Relaxed structures: amorphous Ga28Ge14Te58

A learned potential made each cell by melting and quenching, and DFT then relaxed it at 0 K.

A cell of the glass, with its volume free (Ga28Ge14Te58), relaxed in r2SCAN+rVV10:
100
Lattice="14.7221 0 0 0 14.7221 0 0 0 14.7221" pbc="T T T"
Ge 7.18 2.54 0.024
Ge 1.897 7.085 0.026
Ga 6.067 6.4 0.327
Te 8.236 11.996 0.324
Te 5.336 0.381 0.543
Te 11.339 5.494 0.507
Te 10.965 9.445 0.707
Te 9.487 1.608 0.958
Ge 14.629 8.037 0.98
Ge 7.784 4.841 1.277
Te 0.506 10.559 1.346
Ga 13.697 4.769 1.396
Ga 12.671 11.509 1.412
Te 13.194 2.264 1.69
Te 2.749 3.177 1.719
Te 1.4 13.971 1.671
Te 3.815 7.24 1.839
Ga 6.398 13.144 1.852
Te 4.465 11.364 2.414
Ga 0.828 1.581 2.569
Ga 4.846 1.827 2.697
Ge 9.378 11.391 2.812
Te 9.636 6.042 2.851
Ga 2.48 5.383 3.161
Te 14.645 6.49 3.202
Te 6.373 3.883 3.375
Te 7.573 9.298 3.38
Ga 2.937 13.201 3.581
Te 12.369 12.539 3.885
Te 8 13.514 3.88
Ge 12.331 2.053 4.482
Ge 5.757 10.686 4.662
Te 4.429 0.28 4.762
Te 8.581 2.258 4.822
Te 11.407 8.585 4.771
Te 0.619 9.627 5.135
Te 0.285 1.484 5.16
Te 3.149 5.213 5.649
Te 8.001 6.265 5.633
Ga 12.944 10.57 5.592
Te 12.162 4.548 5.661
Ga 8.884 8.793 5.702
Te 1.601 12.134 5.719
Te 4.395 8.789 5.757
Ge 6.566 12.659 6.106
Te 10.488 0.42 6.183
Ga 9.62 4.245 6.181
Ge 1.407 3.499 6.524
Ga 11.949 7.011 6.814
Ge 5.371 2.794 6.877
Te 8.653 11.105 7.149
Ga 3.265 10.604 7.235
Te 2.948 1.742 7.786
Te 14.237 7.056 7.942
Ga 8.977 1.117 8.14
Ga 14.542 4.491 8.183
Te 6.429 0.582 8.278
Te 12.693 11.067 8.324
Te 10.049 7.554 8.549
Te 4.684 12.206 8.64
Te 13.552 2.056 8.765
Te 9.339 3.689 8.822
Te 5.535 4.408 9.244
Te 2.023 9.366 9.226
Te 0.946 13.764 9.357
Te 6.342 8.585 9.588
Ga 0.29 11.291 9.699
Ga 7.826 10.796 9.772
Ga 3.236 3.265 9.9
Ga 11.662 9.096 9.946
Te 10.461 14.466 9.961
Ga 11.269 2.307 10.059
Ga 6.153 2.069 10.424
Te 1.232 4.785 10.526
Ge 11.235 5.744 10.649
Ge 4.259 10.432 10.673
Ga 14.391 2.715 11.239
Te 6.882 12.876 11.199
Te 10.005 10.615 11.389
Ga 2.268 14.233 11.546
Te 13.13 7.538 11.665
Te 3.945 1.617 11.835
Ga 6.647 7.289 11.841
Ge 13.264 13.882 12.022
Te 8.139 2.201 12.117
Te 13.969 11.228 12.15
Ge 8.893 14.354 12.094
Te 12.052 3.362 12.328
Te 9.193 6.396 12.415
Te 5.116 5.415 12.747
Te 2.587 8.427 12.716
Te 0.491 0.89 13.007
Te 3.359 12.395 13.02
Ga 9.274 8.914 13.318
Ga 1.456 10.677 13.484
Te 6.685 8.936 13.951
Te 0.642 4.908 14.075
Ga 12.568 7.676 14.331
Ga 9.713 14.093 14.455
Te 12.322 13.697 14.688

A cell of the glass, with its volume free (Ga28Ge14Te58), relaxed in r2SCAN+rVV10:
100
Lattice="14.7419 0 0 0 14.7419 0 0 0 14.7419" pbc="T T T"
Ga 5.143 3.5 0.019
Ga 10.932 5.96 0.048
Te 11.385 0.66 0.137
Ga 9.61 2.719 0.196
Te 8.461 6.921 0.182
Ga 5.868 10.074 0.457
Te 2.978 2.05 0.829
Te 11.581 11.389 1.082
Te 1.642 6.155 1.282
Te 3.824 11.529 1.354
Te 7.861 13.411 1.372
Ga 5.272 13.813 1.375
Ga 12.509 9.03 1.806
Ga 4.197 6.822 1.873
Te 10.967 4.13 1.997
Te 5.808 4.79 2.131
Ga 1.976 3.83 2.458
Ga 8.576 7.919 2.6
Te 0.19 9.897 2.554
Te 7.336 10.113 2.583
Ge 4.102 0.64 2.926
Ga 1.484 7.758 3.455
Te 13.142 13.409 3.545
Te 9.729 1.005 3.618
Te 14.416 3.067 3.664
Te 10.984 8.023 3.763
Te 3.951 8.346 3.938
Ga 10.352 5.426 4.223
Te 7.732 6.142 4.45
Ga 2.259 14.539 4.475
Te 3.393 4.483 4.597
Ge 14.646 0.575 4.708
Ga 14.439 11.358 4.808
Te 6.108 13.389 4.828
Ga 4.486 2.061 4.94
Te 9.842 11.475 5.043
Te 2.376 11.972 5.147
Te 14.572 6.838 5.208
Ga 7.9 0.537 5.4
Ge 0.939 4.533 5.596
Ge 11.406 13.622 5.712
Te 6.81 2.911 5.826
Ga 10.917 1.763 5.868
Te 11.374 4.309 6.297
Te 6.484 9.724 6.28
Ge 7.738 7.451 6.727
Ga 4.259 13.295 6.762
Te 3.104 0.928 6.903
Te 13.416 1.166 7.016
Te 13.485 10.052 6.962
Ga 10.848 10.24 7.104
Ge 7.823 12.081 7.074
Te 13.32 13.083 7.566
Te 9.306 0.556 7.762
Te 10.131 7.693 7.767
Te 0.867 3.951 8.105
Te 2.501 9.342 8.201
Ga 7.47 2.437 8.336
Te 4.144 5.2 8.312
Ge 13.998 6.09 8.411
Ge 6.582 6.19 8.597
Ga 5.094 9.823 8.554
Te 5.267 12.401 9.031
Te 9.62 11.413 9.161
Te 8.446 4.602 9.507
Ge 0.89 7.588 9.701
Ga 9.054 8.968 9.94
Te 1.506 13.498 9.925
Te 5.702 1.427 10.053
Ga 1.503 10.923 10.174
Te 6.436 8.253 10.281
Ge 4.281 3.615 10.451
Te 14.187 9.468 10.813
Te 13.207 5.441 10.851
Te 12.783 1.149 10.992
Te 2.088 2.575 11.27
Te 8.606 14.405 11.577
Te 2.425 6.652 11.707
Ga 14.346 13.748 11.656
Ge 7.59 2.615 11.879
Te 10.512 8.239 11.864
Te 12.264 12.067 11.943
Te 3.35 10.51 12.046
Ga 0.617 4.655 12.075
Te 5.62 4.756 12.414
Ga 11.047 14.38 12.443
Te 10.452 4.145 12.834
Te 7.189 10.666 12.958
Ga 12.54 2.484 13.251
Te 4.79 14.32 13.428
Ge 2.154 8.602 13.641
Ga 7.325 13.224 13.566
Ga 2.935 12.453 13.763
Ge 9.511 9.464 14.092
Ge 13.67 11.062 14.091
Te 0.524 13.515 14.183
Te 14.484 3.679 14.346
Te 4.787 7.864 14.288
Te 12.984 7.514 14.501
Te 7.185 1.825 14.601

A cell of the glass, with its volume free (Ga28Ge14Te58), relaxed in r2SCAN+rVV10:
100
Lattice="14.8274 0 0 0 14.8274 0 0 0 14.8274" pbc="T T T"
Ge 7.685 14.209 0.203
Ge 3.574 5.315 0.27
Te 6.083 4.101 0.396
Ga 10.778 7.912 0.622
Te 6.149 11.924 0.592
Te 2.591 13.719 0.748
Te 9.086 5.819 0.845
Ge 0.226 8.648 0.774
Te 2.292 2.893 1.016
Te 12.96 3.468 0.97
Te 9.615 10.256 1.109
Ga 4.789 1.926 1.197
Te 9.468 1.615 1.923
Ge 10.595 4.003 2.077
Te 12.904 7.406 2.064
Te 3.794 9.781 2.444
Ga 2.291 11.935 2.601
Te 14.638 10.967 2.95
Te 5.479 0.226 3.03
Te 3.829 6.069 2.956
Ge 1.808 7.913 3.185
Ga 2.289 3.967 3.427
Te 14.693 0.495 3.464
Ga 8.204 5.768 3.472
Ga 8.616 9.87 3.645
Te 11.01 12.957 3.73
Ga 7.461 1.717 3.764
Te 6.88 7.993 3.755
Te 0.011 5.023 4.003
Te 6.388 4.025 4.117
Ga 13.611 13.14 4.206
Ga 10.829 0.749 4.333
Ge 12.862 2.288 4.261
Te 7.049 11.964 4.257
Te 10.502 4.958 4.471
Ge 4.694 10.393 5.005
Te 10.644 9.212 5.191
Te 2.821 12.546 5.154
Te 3.081 2.44 5.437
Ga 0.822 10.743 5.449
Te 8.673 0.88 5.977
Te 2.03 8.408 5.957
Ga 11.208 11.646 6.059
Ga 0.447 6.253 6.244
Ge 3.747 4.991 6.431
Ga 7.895 13.209 6.452
Te 12.73 6.738 6.655
Te 13.79 12.161 6.769
Te 7.551 6.553 6.913
Te 13.364 2.13 6.965
Ga 1.122 2.63 7.232
Ge 8.645 9.07 7.243
Te 5.557 13.758 7.745
Ga 12.383 4.409 7.972
Te 9.661 12.235 8.063
Te 5.431 3.842 8.182
Te 1.608 5.019 8.251
Te 9.92 3.545 8.567
Te 2.648 10.788 8.785
Te 1.868 0.697 8.926
Ge 8.736 5.867 9.098
Ga 12.684 7.403 9.192
Te 10.082 8.111 9.47
Ga 4.858 11.883 9.584
Te 6.484 0.604 9.729
Ga 4.187 1.963 9.68
Te 12.037 14.728 9.943
Te 14.286 9.193 10.016
Te 13.286 5.147 10.335
Te 6.649 10.083 10.341
Ga 5.107 5.267 10.438
Te 3.524 7.272 10.417
Ge 11.623 2.696 10.657
Ga 14.576 0.386 10.789
Ga 2.113 11.571 11.177
Te 7.494 5.84 11.379
Te 10.947 10.868 11.512
Te 14.61 12.665 11.593
Te 3.951 13.424 11.59
Te 3.865 3.315 11.916
Ga 4.948 8.726 11.988
Ga 8.432 11.163 12.037
Ga 11.076 13.422 12.104
Te 8.431 13.78 12.347
Ga 13.637 8.409 12.389
Te 14.647 2.27 12.546
Ge 6.505 2.922 12.723
Te 10.034 2.597 12.792
Te 11.351 7.009 12.987
Te 2.802 9.941 13.206
Te 0.547 6.647 13.528
Ga 12.342 1.779 13.714
Te 5.56 0.607 13.883
Ga 3.977 12.189 13.949
Te 6.2 7.961 14.179
Ge 7.617 10.137 14.16
Te 13.298 10.262 14.228
Ge 14.585 12.754 14.344
Te 12.064 14.07 14.494
Ga 13.148 5.874 14.662

A cell of the glass, with its volume free (Ga28Ge14Te58), relaxed in r2SCAN+rVV10:
100
Lattice="14.6549 0 0 0 14.6549 0 0 0 14.6549" pbc="T T T"
Ga 13.44 9.441 0.252
Te 10.814 3.112 0.434
Ge 8.564 12.129 0.484
Te 2.271 12.16 0.475
Te 7.629 5.843 0.581
Te 9.483 9.711 0.624
Ge 5.947 3.5 0.717
Ga 12.523 12.703 1.245
Te 14.192 0.289 1.272
Te 6.078 12.316 1.5
Te 3.591 1.206 1.555
Te 10.207 13.898 1.679
Ge 3.653 7.514 1.928
Te 7.647 1.733 2.064
Ga 1.809 13.994 2.211
Ga 0.602 4.266 2.325
Ge 9.246 4.966 2.642
Te 12.945 10.493 2.638
Ga 5.697 0.119 2.764
Te 3.152 4.904 2.857
Te 6.209 8.068 3.167
Ga 6.871 10.681 3.406
Te 14.313 2.038 3.47
Te 13.968 6.178 3.704
Te 10.199 7.159 3.832
Te 2.334 8.812 4.095
Te 9.364 10.888 4.092
Te 7.035 4.537 4.24
Te 10.985 2.8 4.844
Te 2.026 13.409 4.75
Ga 11.679 5.433 5.047
Ge 1.741 6.218 5.016
Ge 14.282 11.178 5.024
Te 12.286 13.208 5.115
Ga 4.692 8.651 5.233
Ge 5.391 14.65 5.281
Te 8.158 0.25 5.428
Te 4.485 2.424 5.717
Ga 8.487 2.892 5.699
Te 5.683 11.072 5.81
Ge 0.957 0.577 6.347
Te 1.087 3.361 6.32
Ga 8.237 10.425 6.339
Ga 7.114 5.987 6.436
Te 12.507 9.482 6.671
Ge 13.229 0.18 6.98
Te 4.755 6.944 7.217
Te 8.65 7.998 7.357
Ga 11.711 11.867 7.395
Ge 12.016 2.436 7.451
Te 1.876 10.678 7.46
Ge 4.493 13.439 7.454
Te 11.62 5.711 7.654
Te 0.965 6.784 7.764
Ga 13.974 4.699 7.927
Ga 8.427 14.395 7.957
Ga 5.611 2.579 8.062
Te 7.908 3.954 8.079
Ga 14.593 9.115 8.245
Te 9.228 11.866 8.401
Te 2.239 0.136 8.629
Ga 1.947 2.747 8.911
Ga 6.561 8.112 9.052
Te 13.364 13.105 9.093
Te 6.12 0.197 9.184
Te 10.188 1.288 9.203
Te 4.072 4.11 9.618
Ga 3.27 10.119 9.558
Te 5.853 10.624 9.694
Te 14.302 3.256 10.109
Te 2.97 7.693 10.643
Ge 11.158 13.818 10.598
Te 6.891 6.356 10.888
Te 10.122 9.006 10.948
Te 13.845 9.325 10.853
Te 13.85 6.48 11.074
Te 10.136 4.672 11.4
Te 2.417 11.665 11.585
Ga 11.256 6.964 12.029
Ga 1.531 9.284 12.097
Ga 4.271 3.295 12.207
Te 2.413 1.406 12.321
Ga 4.987 11.193 12.326
Ga 4.99 7.293 12.377
Te 12.275 0.553 12.627
Te 8.856 12.667 12.57
Ge 12.325 3.368 12.811
Te 5.655 13.657 12.843
Te 6.786 2.483 12.873
Ga 10.406 10.57 12.977
Te 12.906 11.602 13.465
Ga 8.806 4.173 13.619
Te 3.755 5.407 13.693
Ga 14.283 6.307 13.754
Ge 9.843 0.7 13.986
Te 5.439 9.284 13.97
Ga 3.424 14.292 13.997
Te 0.273 3.909 14.402
Te 1.184 8.342 14.545
Te 11.901 7.217 14.64

A cell of the glass, with its volume free (Ga28Ge14Te58), relaxed in r2SCAN+rVV10:
100
Lattice="14.7207 0 0 0 14.7207 0 0 0 14.7207" pbc="T T T"
Te 9.622 5.661 0.461
Ga 2.907 11.857 0.455
Te 12.994 4.268 0.596
Te 5.791 8.391 0.587
Ge 0.906 8.49 0.676
Te 1.929 14.318 0.818
Ga 12.049 10.321 0.868
Ge 7.198 10.975 0.854
Te 9.099 13.305 1.146
Te 5.756 4.273 1.435
Te 12.769 0.204 1.848
Te 1.877 2.846 2.141
Ge 13.01 6.425 2.057
Te 9.634 9.878 2.059
Te 5.299 0.653 2.393
Ga 13.917 2.652 2.387
Ga 2.266 5.449 2.406
Te 14.096 10.877 2.423
Ga 0.082 13.381 2.425
Ga 9.699 7.284 2.482
Te 3.199 10.236 2.492
Ga 5.787 6.616 2.557
Te 9.591 2.472 2.678
Ga 7.986 0.28 2.788
Ge 5.538 11.339 3.038
Te 0.509 7.224 3.165
Ga 7.548 4.044 3.284
Ga 4.348 13.346 3.969
Te 11.674 7.026 4.143
Te 7.842 6.529 4.191
Te 3.826 6.473 4.383
Te 1.728 13.463 4.564
Ga 4.802 1.561 4.829
Te 13.444 2.937 4.898
Te 6.466 9.902 4.964
Ga 10.854 2.736 5.065
Te 8.206 14.081 5.306
Te 2.592 2.819 5.57
Te 6.772 3.019 5.641
Te 10.579 10.296 5.845
Te 0.008 9.95 5.929
Ga 4.63 4.525 6.053
Ga 8.186 11.507 6.129
Te 12.909 13.904 6.071
Ge 10.466 0.468 6.157
Te 4.721 14.2 6.523
Ge 2.1 0.371 6.822
Te 9.844 4.426 6.754
Ge 12.816 11.371 6.926
Te 1.169 6.07 7.487
Te 3.92 9.581 7.707
Ga 14.415 8.223 7.831
Te 12.027 7.181 8.348
Ga 10.29 9.175 8.257
Te 5.217 5.392 8.391
Te 8.001 7.832 8.413
Te 7.314 12.052 8.484
Ga 12.755 0.27 8.649
Ga 3.349 7.228 8.587
Te 10.063 0.438 8.808
Te 13.333 2.753 8.833
Ga 10.757 3.129 8.785
Ga 6.176 9.804 8.995
Ge 13.101 11.17 9.416
Te 2.137 2.652 9.639
Te 6.474 2.072 9.933
Ga 1.115 5.233 10.102
Te 10.617 11.023 10.056
Te 14.187 13.41 10.109
Te 0.201 9.331 10.198
Te 3.909 13.694 10.323
Ge 4.399 3.763 10.771
Ga 8.534 6.779 10.806
Te 10.076 4.521 11.037
Ge 12.686 7.851 11.004
Te 2.708 7.084 11.103
Ga 2.43 0.797 11.601
Te 13.752 5.494 11.581
Te 5.573 9.71 11.636
Te 8.189 13.177 11.729
Ga 7.788 3.442 11.81
Ge 5.937 0.286 12.022
Te 6.487 5.782 12.181
Ga 3.937 11.8 12.153
Te 11.4 0.909 12.596
Te 9.363 8.704 12.599
Ge 7.654 10.811 12.964
Te 14.498 2.467 13.149
Te 1.62 11.012 13.1
Ge 0.623 14.618 13.194
Te 3.923 2.139 13.295
Te 11.79 11.798 13.474
Ga 9.209 14.693 13.629
Ge 12.98 14.062 13.932
Te 7.668 2.036 14.009
Ga 7.794 7.128 14.148
Ga 1.864 3.539 14.274
Te 5.213 12.794 14.289
Te 2.622 6.085 14.581
Te 12.932 8.012 14.597

A cell of the glass, with its volume free (Ga28Ge14Te58), relaxed in r2SCAN+rVV10:
100
Lattice="14.7829 0 0 0 14.7829 0 0 0 14.7829" pbc="T T T"
Te 5.38 9.742 0.01
Te 7.281 2.708 0.095
Te 3.272 5.626 0.077
Te 1.417 9.265 0.212
Ga 12.723 13.613 0.73
Te 10.595 4.958 0.818
Te 9.949 14.157 1.097
Te 2.087 1.94 1.372
Te 0.015 5.792 1.574
Te 10.928 7.727 1.938
Ga 8.034 1.201 2.036
Te 6.962 5.854 2.11
Ga 0.654 10.69 2.244
Ge 8.425 11.794 2.249
Te 10.943 10.648 2.449
Ga 0.388 3.402 2.646
Ga 4.925 9.558 2.67
Te 3.193 11.661 2.731
Te 6.072 14.493 2.853
Ga 11.097 3.744 3.047
Te 14.089 12.918 2.981
Te 12.96 1.922 3.098
Ga 13.132 6.973 3.317
Ga 8.669 7.387 3.428
Te 3.352 7.693 3.573
Te 7.367 9.699 3.851
Te 8.75 2.95 3.951
Ga 5.294 6.19 4.256
Te 14.41 9.126 4.285
Ga 12.594 11.112 4.435
Te 2.415 0.225 4.725
Te 9.657 13.952 4.943
Te 5.091 3.61 5.01
Te 12.069 5.22 5.019
Te 1.008 4.1 5.132
Ga 3.395 12.497 5.225
Ga 6.948 13.927 5.227
Ge 9.14 6.158 5.582
Ga 13.569 2.741 5.665
Ga 2.903 2.494 6.033
Ge 9.52 1.603 6.239
Te 5.616 11.963 6.307
Te 13.238 0.157 6.424
Te 6.633 7.057 6.43
Te 10.881 8.09 6.362
Te 1.295 11.661 6.703
Ge 0.888 14.261 6.763
Te 6.928 1.041 7.111
Te 12.351 11.59 7.116
Ge 6.232 4.51 7.398
Ga 10.199 13.132 7.364
Te 0.397 7.103 7.56
Ga 10.348 9.986 8.066
Te 3.794 9.372 8.285
Te 8.351 11.535 8.278
Te 13.49 3.173 8.421
Te 9.416 4.878 8.433
Te 2.728 2.432 8.623
Ga 11.357 6.738 8.642
Ge 1.567 0.154 9.036
Ge 13.586 5.735 9.026
Ga 2.491 7.315 9.061
Te 10.345 0.169 9.311
Te 4.292 5.295 9.253
Ga 2.248 11.192 9.253
Ga 11.011 2.815 9.365
Ga 7.633 14.708 9.574
Te 3.639 13.445 9.796
Te 11.06 8.821 10.317
Te 6.476 9.179 10.47
Te 14.781 10.673 10.616
Te 14.137 14.765 10.582
Ga 5.986 6.664 10.718
Te 7.02 2.159 10.803
Ge 6.791 12.593 10.865
Te 8.381 5.547 11.302
Ge 14.562 5.779 11.349
Ga 8.692 8.198 11.363
Te 1.998 7.138 11.672
Te 11.147 3.136 11.954
Te 3.969 2.323 12.309
Te 0.223 3.407 12.285
Te 9.037 12.032 12.344
Ga 14.719 12.825 12.276
Ge 12 0.633 12.386
Ga 3.51 14.53 12.369
Ga 0.225 8.972 12.72
Ge 7.552 0.941 13.039
Te 12.902 7.149 12.952
Te 5.644 5.602 13.215
Ge 9.728 14.466 13.222
Te 5.862 13.7 13.292
Te 12.722 11.804 13.671
Te 1.966 13.109 13.824
Ge 2.311 3.366 13.992
Te 9.042 8.365 13.992
Ge 13.11 4.772 14.371
Te 13.362 1.182 14.617
Ga 8.015 10.804 14.693
Ga 6.663 7.472 14.777
